Relaxed surfaces of SrBaP2Li2 (Pnnm)

Miller indices refer to the conventional cell with roughly a = 8.3 Å, b = 7.7 Å, c = 4.4 Å. A slab's termination, or an adsorbate's site, needn't be the most stable one. Unless it was free, the lattice is the bulk crystal's, which may come from another functional.

A (010) slab (4 Ba, 8 Li, 8 P and 4 Sr atoms), relaxed in r2SCAN:
24
Lattice="4.433 0 0 0 8.4079 0 0 0 32.508" pbc="T T F"
Li 0 6.547 8.05
P 2.216 6.47 9.258
Ba 0 4.16 10.348
Sr 0 8.337 10.646
P 2.216 2.078 11.754
Li 2.216 6.191 11.772
Li 0 2.204 13.029
P 0 6.141 13.03
Sr 2.216 4.164 14.333
Ba 2.216 8.392 14.315
P 0 2.133 15.611
Li 0 6.242 15.608
Li 2.216 2.038 16.9
P 2.216 6.337 16.897
Ba 0 4.189 18.193
Sr 0 8.368 18.175
P 2.216 1.937 19.478
Li 2.216 6.408 19.479
Li 0 1.988 20.736
P 0 6.282 20.754
Sr 2.216 4.133 21.862
Ba 2.216 8.364 22.16
P 0 2.266 23.25
Li 2.216 2.343 24.458

A (211) slab (8 Ba, 16 Li, 16 P and 8 Sr atoms), relaxed in r2SCAN:
48
Lattice="8.9102 0 0 4.411 11.3948 0 0 0 25.3485" pbc="T T F"
Li 6.621 2.37 7.961
Ba 6.583 10.673 7.965
Li 2.17 2.518 8.067
P 4.403 8.426 8.226
P 8.889 8.633 8.389
Sr 11.174 10.576 8.403
Ba 8.83 5.36 8.485
Sr 4.446 5.332 8.709
P 8.858 1.941 8.79
P 4.4 2.132 8.848
Li 11.092 7.604 8.921
Li 6.652 7.709 8.972
Li 8.783 11.375 10.444
Li 0.047 0.08 10.606
P 11.085 5.676 10.656
P 6.674 5.824 10.784
Sr 2.202 2.489 11.274
Ba 6.656 2.471 11.301
Sr 8.85 8.334 11.338
Ba 4.433 8.297 11.352
P 11.087 10.65 11.637
Li 4.431 4.851 11.742
Li 8.884 4.874 11.705
P 6.625 10.764 11.717
P 8.902 3.226 13.632
Li 6.643 9.116 13.643
Li 11.096 9.14 13.606
P 4.44 3.34 13.712
Ba 4.46 0.125 14.048
Sr 6.677 5.657 14.011
Ba 11.093 5.693 13.996
Sr 8.914 0.106 14.074
P 8.853 8.166 14.565
Li 2.158 2.516 14.742
P 4.441 8.314 14.693
Li 6.744 2.615 14.904
Li 8.874 6.281 16.376
Li 4.435 6.386 16.428
P 6.716 0.463 16.501
P 2.258 0.655 16.558
Sr 11.081 8.658 16.639
Sr 4.353 3.414 16.946
Ba 6.697 8.63 16.863
P 6.637 5.357 16.959
P 2.213 5.565 17.122
Li 0.035 0.077 17.281
Li 4.494 0.226 17.388
Ba 8.943 3.317 17.384

A (120) slab (12 Ba, 24 Li, 24 P and 12 Sr atoms), relaxed in r2SCAN with the first 28 atoms held:
72
Lattice="8.8659 0 0 0 18.507 0 0 0 26.3342" pbc="T T F"
Ba 0 3.82 11.411
Ba 4.433 3.82 11.411
Sr 2.216 13.073 11.411
Sr 6.649 13.073 11.411
Li 2.216 6.294 11.713
Li 6.649 6.294 11.713
Li 0 15.511 11.73
Li 4.433 15.511 11.73
P 0 6.743 12.932
P 4.433 6.743 12.932
P 2.216 16.143 12.864
P 6.649 16.143 12.864
Sr 0 0 13.167
Sr 4.433 0 13.167
Ba 2.216 9.253 13.167
Ba 6.649 9.253 13.167
P 0 11.764 13.403
P 4.433 11.764 13.403
P 2.216 2.364 13.47
P 6.649 2.364 13.47
Li 0 2.996 14.604
Li 4.433 2.996 14.604
Li 2.216 12.213 14.621
Li 6.649 12.213 14.621
Sr 2.216 5.434 14.923
Sr 6.649 5.434 14.923
Ba 0 14.687 14.923
Ba 4.433 14.687 14.923
Ba 4.431 11.215 8.006
Li 4.186 4.901 8.265
Li 0.048 5.062 8.299
Li 6.799 13.732 8.391
Li 2.106 13.797 8.418
Sr 6.648 2.121 8.469
P 6.572 5.075 9.204
P 4.446 14.159 9.29
P 2.147 5.575 9.37
P 0.008 14.231 9.499
Ba 6.65 16.791 9.646
Ba 2.203 16.989 9.576
Li 0.007 11.318 9.657
Sr 4.409 7.675 9.841
Sr 0.105 7.974 9.817
P 2.325 10.121 9.89
P 6.56 10.052 9.871
P 4.534 0.707 10.043
P 8.759 0.708 10.044
Li 2.214 1.42 10.871
Li 4.438 10.724 11.118
Li 6.65 1.117 11.344
Li 2.217 17.39 14.99
Li 0.005 7.783 15.216
Li 6.647 17.087 15.464
P 0.101 17.8 16.291
P 4.326 17.799 16.29
P 6.758 8.386 16.444
P 2.127 8.455 16.463
Sr 4.538 10.533 16.517
Sr 8.842 10.832 16.494
Ba 2.217 1.716 16.688
Li 4.44 7.189 16.677
Ba 6.636 1.517 16.758
P 4.441 4.276 16.835
P 0.013 4.348 17.044
P 6.58 12.932 16.965
P 2.139 13.432 17.13
Li 6.539 4.71 17.916
Li 2.366 4.775 17.943
Sr 2.215 16.386 17.866
Li 4.481 13.445 18.036
Li 8.619 13.606 18.069
Ba 8.864 7.292 18.329

A (111) slab (12 Ba, 24 Li, 24 P and 12 Sr atoms), relaxed in r2SCAN with the first 28 atoms held:
72
Lattice="8.9102 0 0 4.411 18.491 0 0 0 26.291" pbc="T T F"
Sr 0 0 11.397
Ba 4.455 0 11.397
Sr 2.205 9.245 11.397
Ba 6.661 9.245 11.397
Li 4.424 6.787 11.672
Li 8.879 6.823 11.688
Li 6.629 16.032 11.672
Li 11.084 16.068 11.688
P 6.653 6.199 12.809
P 8.859 15.445 12.809
P 2.198 6.347 12.876
P 4.404 15.592 12.876
Sr 4.455 3.823 13.146
Ba 8.91 3.823 13.146
Sr 6.661 13.069 13.146
Ba 11.116 13.069 13.146
P 6.712 1.3 13.415
P 8.918 10.545 13.415
P 2.257 1.447 13.482
P 4.463 10.692 13.482
Li 8.942 0.823 14.603
Li 4.486 0.859 14.619
Li 6.692 10.105 14.619
Li 11.147 10.069 14.603
Ba 4.455 7.646 14.894
Sr 8.91 7.646 14.894
Ba 6.661 16.892 14.894
Sr 11.116 16.892 14.894
Ba 6.602 1.838 8.123
Li 6.77 8.29 8.283
Li 2.068 8.467 8.336
Sr 4.453 10.936 8.278
Li 8.942 17.259 8.344
Li 4.794 17.791 8.344
P 4.417 8.028 9.191
P 11.256 17.406 9.241
P 8.89 7.94 9.397
P 6.789 16.917 9.378
Ba 2.205 5.346 9.505
Li 8.885 10.939 9.509
Ba 4.385 14.739 9.583
Sr 6.7 5.436 9.839
P 11.169 12.14 9.811
P 8.796 3.035 9.929
P 6.54 12.219 9.907
Sr 8.745 14.282 9.861
P 4.58 3.209 10.058
Li 2.24 2.332 10.684
Li 6.691 2.493 11.234
Li 4.411 11.759 11.2
Li 2.219 5.153 15.057
Li 8.911 14.378 15.091
Li 6.67 5.314 15.607
P 4.33 4.438 16.233
P 9.024 4.611 16.362
Sr 4.577 11.855 16.43
P 6.781 13.918 16.384
Sr 2.21 2.21 16.452
P 11.062 13.997 16.48
Ba 8.936 11.398 16.708
Ba 6.706 2.3 16.786
Li 4.436 15.198 16.782
P 6.532 9.22 16.913
P 4.432 18.197 16.894
P 10.975 8.731 17.05
P 8.904 18.11 17.1
Li 8.527 8.346 17.947
Li 4.379 8.878 17.947
Sr 8.868 15.201 18.013
Li 11.253 17.67 17.955
Li 6.551 17.847 18.008
Ba 2.308 5.808 18.168
